Relaxed surfaces of CrB2 (R-3m)

Miller indices refer to the conventional cell with roughly a = 2.9 Å, c = 19.4 Å. A slab's termination, or an adsorbate's site, needn't be the most stable one. Unless it was free, the lattice is the bulk crystal's, which may come from another functional.

A (10-14) slab (40 B and 20 Cr atoms), relaxed in r2SCAN:
60
Lattice="5.8115 0 0 -2.9001 7.1945 0 0 0 24.2134" pbc="T T F"
B -0.002 6.485 7.225
B 2.903 6.485 7.225
Cr -1.463 4.935 7.335
Cr 1.443 4.935 7.335
B -0.003 3.403 7.38
B 2.903 3.403 7.38
B -1.453 7.032 7.735
B 1.452 7.032 7.735
B 1.449 2.945 8.034
B 4.355 2.945 8.034
Cr -0.01 1.342 8.2
Cr 2.896 1.342 8.2
B -1.45 4.296 9.378
B 1.455 4.296 9.378
Cr -0.001 5.971 9.443
Cr 2.905 5.971 9.443
B 1.452 0.395 9.462
B 4.358 0.395 9.462
B 0.002 0.781 10.247
B 2.908 0.781 10.247
Cr 1.455 2.424 10.351
Cr 4.361 2.424 10.351
B 0 4.109 10.4
B 2.905 4.109 10.4
B 0.01 5.441 11.584
B 2.916 5.441 11.584
Cr -1.439 7.106 11.642
Cr 1.466 7.106 11.642
B 0.005 1.56 11.736
B 2.91 1.56 11.736
B 1.459 1.955 12.478
B 4.365 1.955 12.478
Cr 0.003 3.604 12.571
Cr 2.909 3.604 12.571
B -1.446 5.269 12.629
B 1.46 5.269 12.629
B -1.436 6.601 13.813
B 1.47 6.601 13.813
Cr 0.009 1.092 13.863
Cr 2.914 1.092 13.863
B 1.462 2.734 13.967
B 4.367 2.734 13.967
B 0.011 3.12 14.751
B 2.917 3.12 14.751
Cr -1.436 4.738 14.771
Cr 1.47 4.738 14.771
B 0.014 6.414 14.836
B 2.92 6.414 14.836
Cr 1.474 2.173 16.014
Cr 4.38 2.173 16.014
B 0.015 0.57 16.179
B 2.921 0.57 16.179
B 0.017 3.678 16.478
B 2.923 3.678 16.478
B 1.466 0.113 16.834
B 4.372 0.113 16.834
Cr 0.026 5.775 16.878
Cr 2.932 5.775 16.878
B -1.434 4.225 16.988
B 1.472 4.225 16.988

A (01-12) slab (40 B and 20 Cr atoms), relaxed in r2SCAN:
60
Lattice="5.8115 0 0 -0.0016 6.5823 0 0 0 25.7179" pbc="T T F"
Cr 0.004 1.279 7.365
Cr 2.91 1.279 7.365
B 1.457 6.332 7.556
B 4.362 6.332 7.556
B 0.005 3.36 8.054
B 2.911 3.36 8.054
B 1.458 2.593 8.223
B 4.364 2.593 8.223
B 0.004 5.898 8.17
B 2.91 5.898 8.17
Cr 1.457 4.58 8.946
Cr 4.363 4.58 8.946
Cr 1.46 0.698 9.601
Cr 4.365 0.698 9.601
B 0.006 5.77 9.99
B 2.911 5.77 9.99
B 1.46 2.708 10.107
B 4.365 2.708 10.107
B 0.007 1.905 10.74
B 2.913 1.905 10.74
B 1.459 5.535 10.833
B 4.365 5.535 10.833
Cr 0.005 3.933 11.272
Cr 2.911 3.933 11.272
Cr 0.008 0.085 12.009
Cr 2.914 0.085 12.009
B 0.008 2.1 12.527
B 2.914 2.1 12.527
B 1.46 5.093 12.453
B 4.366 5.093 12.453
B 1.461 1.282 13.191
B 4.367 1.282 13.191
B 0.008 4.871 13.265
B 2.914 4.871 13.265
Cr 1.462 3.297 13.709
Cr 4.367 3.297 13.709
Cr 1.463 6.031 14.446
Cr 4.368 6.031 14.446
B 0.009 4.429 14.885
B 2.915 4.429 14.885
B 1.463 1.477 14.978
B 4.368 1.477 14.978
B 0.01 0.674 15.611
B 2.916 0.674 15.611
B 1.462 4.194 15.728
B 4.368 4.194 15.728
Cr 0.01 2.684 16.117
Cr 2.916 2.684 16.117
Cr 0.011 5.384 16.772
Cr 2.916 5.384 16.772
B 0.011 0.789 17.495
B 2.917 0.789 17.495
B 1.463 4.066 17.548
B 4.369 4.066 17.548
B 1.464 0.022 17.664
B 4.37 0.022 17.664
B 0.011 3.632 18.162
B 2.917 3.632 18.162
Cr 1.465 2.103 18.352
Cr 4.371 2.103 18.352

A (01-15) slab (24 B and 12 Cr atoms, net moment 2.4 μB), relaxed in r2SCAN:
36
Lattice="2.9021 0 0 -1.4511 7.6244 0 0 0 26.5363" pbc="T T F"
B -0.084 7.085 7.545
Cr -0.084 0.982 7.805
B 1.367 6.489 8.023
B 1.367 3.337 8.184
Cr -0.084 4.943 8.376
B -0.084 2.86 8.916
B 1.367 1.878 9.227
B 1.367 5.825 9.717
Cr -0.084 7.402 9.811
Cr 1.367 3.693 10.398
B -0.084 5.341 10.461
B 1.367 1.526 10.978
B -0.084 0.546 11.322
B -0.084 4.41 11.866
Cr 1.367 6.037 11.936
Cr -0.084 2.291 12.482
B 1.367 3.937 12.566
B 2.818 0.156 13.077
B -0.084 6.788 13.444
B 1.367 3.007 13.956
Cr -0.084 4.653 14.039
Cr 1.367 0.907 14.585
B -0.084 2.535 14.655
B -0.084 6.398 15.2
B 1.367 5.418 15.543
B -0.084 1.603 16.06
Cr 1.367 3.251 16.123
Cr 1.367 7.167 16.71
B 1.367 1.119 16.805
B 1.367 5.066 17.294
B -0.084 4.084 17.606
Cr -0.084 2.002 18.146
B 1.367 3.607 18.338
B 1.367 0.455 18.499
Cr -0.084 5.962 18.717
B 1.367 7.483 18.977

A (10-17) slab (24 B and 12 Cr atoms, net moment 3 μB), relaxed in r2SCAN with the first 14 atoms held:
36
Lattice="2.9021 0 0 -1.4511 8.661 0 0 0 25.291" pbc="T T F"
B 1.451 0.447 10.84
B 0 4.258 10.75
Cr 1.451 2.62 11.119
Cr 1.451 7.498 11.185
B 0 1.009 11.464
B 0 5.859 11.554
B 1.451 5.966 12.6
B 0 2.155 12.691
Cr 1.451 0.544 13.035
Cr 0 4.327 12.969
B 1.451 2.717 13.314
B 1.451 7.567 13.405
B 1.451 3.862 14.541
B 0 7.673 14.451
B 0 5.629 7.107
Cr 0 8.012 7.337
B 1.451 6.355 7.453
Cr 1.451 4.191 7.592
B 0 2.623 7.978
B 1.451 2.486 8.815
B 1.451 7.42 8.91
Cr 0 0.953 9.318
Cr 0 5.809 9.334
B 0 7.979 9.579
B 1.451 4.157 9.702
Cr 1.451 6.011 14.816
Cr 0 2.248 14.897
B 1.451 0.565 15.197
B 0 4.466 15.193
B 0 0.662 16.507
Cr 0 7.658 16.631
B 1.451 1.588 16.731
Cr 1.451 3.851 16.707
B 0 5.495 16.674
B 0 2.316 17.126
B 1.451 6.168 17.057
